Relaxed surfaces of Fe4Pd4B (I4/mmm)

Miller indices refer to the conventional cell with roughly a = 5.6 Å, c = 7.6 Å. A slab's termination, or an adsorbate's site, needn't be the most stable one. Unless it was free, the lattice is the bulk crystal's, which may come from another functional.

A (101) slab (2 B, 8 Fe and 8 Pd atoms, net moment 25.6 μB), relaxed in r2SCAN with the first 8 atoms held:
18
Lattice="5.5431 0 0 2.8134 4.7761 0 0 0 21.133" pbc="T T F"
Fe 5.501 3.144 9.438
Fe 1.276 0.729 9.476
Pd 4.144 0.727 9.479
Pd 2.73 3.202 9.479
Fe 2.688 1.536 11.695
Pd 5.459 1.479 11.654
Pd 4.045 3.953 11.654
Fe 6.913 3.951 11.657
Pd 6.824 2.381 7.12
Pd 5.516 4.671 7.12
Fe 4.238 2.422 7.279
Fe 0.047 0.027 7.378
B 2.698 1.542 8.264
B 5.491 3.138 12.869
Fe 8.143 4.654 13.755
Fe 3.952 2.259 13.854
Pd 2.674 0.009 14.013
Pd 1.365 2.299 14.013

A (101) slab (2 B, 8 Fe and 8 Pd atoms, net moment 25.6 μB), relaxed in r2SCAN with the first 9 atoms held:
18
Lattice="5.5431 0 0 2.8134 4.7761 0 0 0 21.133" pbc="T T F"
Pd 6.824 2.381 5.87
Pd 5.516 4.671 5.87
Fe 4.238 2.422 6.029
Fe 0.047 0.027 6.128
B 2.698 1.542 7.014
Fe 1.276 0.729 8.226
Pd 4.144 0.727 8.229
Fe 5.501 3.144 8.188
Pd 2.73 3.202 8.229
Pd 5.551 1.554 10.387
Pd 4.157 3.994 10.387
Fe 7.014 4.009 10.46
Fe 2.769 1.583 10.562
B 5.571 3.184 11.643
Fe 8.243 4.711 12.52
Fe 4.047 2.313 12.644
Pd 2.759 0.054 12.796
Pd 1.447 2.35 12.796

A (101) slab with O added as an adsorbate (2 B, 8 Fe, 1 O and 8 Pd atoms, net moment 25.5 μB), relaxed in r2SCAN with the first 9 atoms held:
19
Lattice="-2.7297 4.7761 0 -5.5431 0 0 0 0 21.133" pbc="T T F"
Pd -4.262 2.381 5.87
Pd -5.571 4.671 5.87
Fe -6.849 2.422 6.029
Fe -5.497 0.027 6.128
B -2.845 1.542 7.014
Fe -4.267 0.729 8.226
Pd -1.399 0.727 8.229
Fe -5.585 3.144 8.188
Pd -2.813 3.202 8.229
Pd -5.583 1.537 10.383
Pd -6.994 3.988 10.42
Fe -2.807 1.536 10.506
Fe -4.117 3.988 10.454
B -5.571 3.177 11.618
Fe -2.779 4.709 12.61
Pd -4.112 2.326 12.699
Fe -1.562 2.366 12.669
Pd -5.62 4.733 12.873
O -1.164 0.922 13.724
